Relaxed structures: P6/mmm NbB2(0001) on Fm-3m Rh(111)

3 cells of NbB2(0001) on 4 of Rh(111), with [01-10] along [10-1]; the film is strained by +0.0% and +0.0% in the plane and +0.2% along its normal. The learned potential PET-MAD placed the film on the substrate, for up to three pairs of terminations. DFT then relaxed up to 6 Å on each side of the interface, with the rest of the substrate held and the rest of the film rigid, and the same atoms of each slab alone.

The interface (24 B, 12 Nb and 24 Rh atoms), relaxed in r2SCAN+rVV10:
60
Lattice="5.3662 0 0 -2.6831 4.6473 0 0 0 38.4" pbc="T T F"
Rh 1.344 0.774 6.873
Rh 4.027 0.774 6.873
Rh 0.002 3.098 6.873
Rh 2.685 3.098 6.873
Rh 0.001 1.547 9.012
Rh 2.684 1.547 9.012
Rh -1.341 3.871 9.012
Rh 1.342 3.871 9.012
Rh 0.006 0.005 11.175
Rh 2.689 0.005 11.175
Rh -1.336 2.328 11.175
Rh 1.347 2.328 11.175
Rh 1.349 0.778 13.363
Rh 4.03 0.781 13.367
Rh 0.004 3.101 13.367
Rh 2.686 3.104 13.37
Rh 0.041 1.533 15.528
Rh 2.7 1.571 15.545
Rh -1.345 3.857 15.545
Rh 1.32 3.893 15.539
Rh 2.598 0.057 17.735
Rh -1.28 2.295 17.737
Rh 1.37 2.374 17.82
Rh 2.662 4.611 17.822
Nb 0.651 1.19 19.982
Nb 3.301 2.76 20.002
Nb 0.708 4.258 20
B 2.448 1.186 21.57
B 4.235 1.187 21.576
B -0.236 2.738 21.575
B 1.552 2.733 21.61
B -1.128 4.286 21.571
B 2.45 4.288 21.611
Nb 0.659 1.187 23.264
Nb 3.343 2.736 23.272
Nb 0.657 4.287 23.272
B 2.448 1.187 24.918
B 4.236 1.187 24.918
B -0.236 2.736 24.918
B 1.553 2.736 24.918
B -1.13 4.285 24.918
B 2.448 4.285 24.918
Nb 0.659 1.187 26.58
Nb 3.342 2.736 26.58
Nb 0.659 4.285 26.58
B 2.446 1.185 28.239
B 4.235 1.185 28.238
B -0.237 2.734 28.239
B 1.552 2.735 28.238
B -1.132 4.284 28.238
B 2.446 4.283 28.239
Nb 0.657 1.183 29.909
Nb 3.34 2.733 29.909
Nb 0.657 4.282 29.909
B 2.445 1.185 31.543
B 4.234 1.183 31.542
B -0.238 2.734 31.543
B 1.551 2.732 31.542
B -1.132 4.281 31.542
B 2.445 4.283 31.543

The strained slab of P6/mmm NbB2(0001) alone (24 B and 12 Nb atoms), relaxed in r2SCAN+rVV10:
36
Lattice="5.3662 0 0 -2.6831 4.6473 0 0 0 25.6" pbc="T T F"
Nb 0.661 1.188 7.085
Nb 3.345 2.737 7.085
Nb 0.661 4.287 7.085
B 2.451 1.189 8.578
B 4.238 1.187 8.577
B -0.232 2.738 8.578
B 1.555 2.736 8.577
B -1.128 4.285 8.577
B 2.451 4.287 8.578
Nb 0.662 1.188 10.261
Nb 3.345 2.737 10.261
Nb 0.662 4.287 10.261
B 2.45 1.188 11.916
B 4.239 1.188 11.916
B -0.233 2.737 11.916
B 1.556 2.737 11.916
B -1.127 4.287 11.916
B 2.45 4.287 11.916
Nb 0.661 1.188 13.579
Nb 3.344 2.737 13.579
Nb 0.661 4.287 13.579
B 2.449 1.186 15.237
B 4.237 1.187 15.237
B -0.234 2.735 15.237
B 1.554 2.736 15.237
B -1.129 4.285 15.237
B 2.449 4.284 15.237
Nb 0.66 1.185 16.908
Nb 3.343 2.734 16.908
Nb 0.66 4.283 16.908
B 2.448 1.186 18.542
B 4.237 1.184 18.541
B -0.235 2.735 18.542
B 1.554 2.733 18.541
B -1.129 4.282 18.541
B 2.448 4.284 18.542

The interface (24 B, 12 Nb and 24 Rh atoms), relaxed in r2SCAN+rVV10:
60
Lattice="5.3662 0 0 -2.6831 4.6473 0 0 0 38.4" pbc="T T F"
Rh 1.344 0.774 7.051
Rh 4.027 0.774 7.051
Rh 0.002 3.098 7.051
Rh 2.685 3.098 7.051
Rh 0.001 1.547 9.19
Rh 2.684 1.547 9.19
Rh -1.341 3.871 9.19
Rh 1.342 3.871 9.19
Rh 0.006 0.005 11.353
Rh 2.689 0.005 11.353
Rh -1.336 2.328 11.353
Rh 1.347 2.328 11.353
Rh 1.351 0.776 13.542
Rh 4.032 0.778 13.534
Rh 0.007 3.1 13.534
Rh 2.692 3.1 13.557
Rh 0.009 1.55 15.689
Rh 2.696 1.525 15.723
Rh -1.309 3.883 15.723
Rh 1.342 3.879 15.719
Rh 0.005 0.013 17.867
Rh -1.325 2.32 17.864
Rh 1.338 2.322 17.868
Rh 2.686 0.004 18.647
B 0.873 0.003 19.899
B 4.505 0.001 19.899
B 1.78 1.575 19.899
B 3.597 1.575 19.9
B -0.902 3.078 19.9
B 0.915 3.078 19.899
Nb 2.69 0.002 21.601
Nb 0.002 1.554 21.569
Nb 2.695 3.098 21.569
B 0.903 0.003 23.21
B 4.476 0.002 23.209
B 1.796 1.549 23.21
B 3.582 1.548 23.21
B -0.886 3.104 23.21
B 0.899 3.103 23.209
Nb 2.69 0.002 24.874
Nb 0.007 1.551 24.874
Nb 2.69 3.1 24.874
B 0.901 0.002 26.537
B 4.479 0.002 26.537
B 1.796 1.551 26.537
B 3.584 1.551 26.537
B -0.887 3.1 26.537
B 0.901 3.1 26.537
Nb 2.691 0.002 28.174
Nb 0.008 1.551 28.174
Nb 2.691 3.1 28.174
B 0.901 0.002 29.902
B 4.479 0.001 29.899
B 1.796 1.55 29.899
B 3.584 1.551 29.902
B -0.887 3.099 29.899
B 0.901 3.1 29.902
Nb 2.693 0.002 31.395
Nb 0.01 1.551 31.395
Nb 2.693 3.1 31.395

The strained slab of P6/mmm NbB2(0001) alone (24 B and 12 Nb atoms), relaxed in r2SCAN+rVV10:
36
Lattice="5.3662 0 0 -2.6831 4.6473 0 0 0 25.6" pbc="T T F"
B 0.906 0.004 7.084
B 1.8 1.549 7.084
B 3.591 1.552 7.084
B -0.884 3.099 7.084
B 0.906 3.1 7.084
B 1.799 4.646 7.084
Nb 2.695 0.001 8.745
Nb 0.012 1.55 8.745
Nb 2.695 3.1 8.744
B 0.906 0.001 10.359
B 4.484 0.001 10.359
B 1.801 1.551 10.359
B 3.589 1.55 10.359
B -0.883 3.1 10.359
B 0.906 3.1 10.359
Nb 2.695 0.002 12.022
Nb 0.012 1.551 12.022
Nb 2.695 3.1 12.022
B 0.906 0.002 13.684
B 4.484 0.002 13.684
B 1.8 1.551 13.684
B 3.589 1.551 13.684
B -0.883 3.1 13.684
B 0.906 3.1 13.684
Nb 2.696 0.002 15.321
Nb 0.013 1.551 15.321
Nb 2.696 3.1 15.321
B 0.906 0.001 17.049
B 4.484 0.001 17.047
B 1.801 1.55 17.047
B 3.589 1.55 17.049
B -0.882 3.099 17.047
B 0.906 3.099 17.049
Nb 2.698 0.001 18.542
Nb 0.015 1.55 18.542
Nb 2.698 3.099 18.542
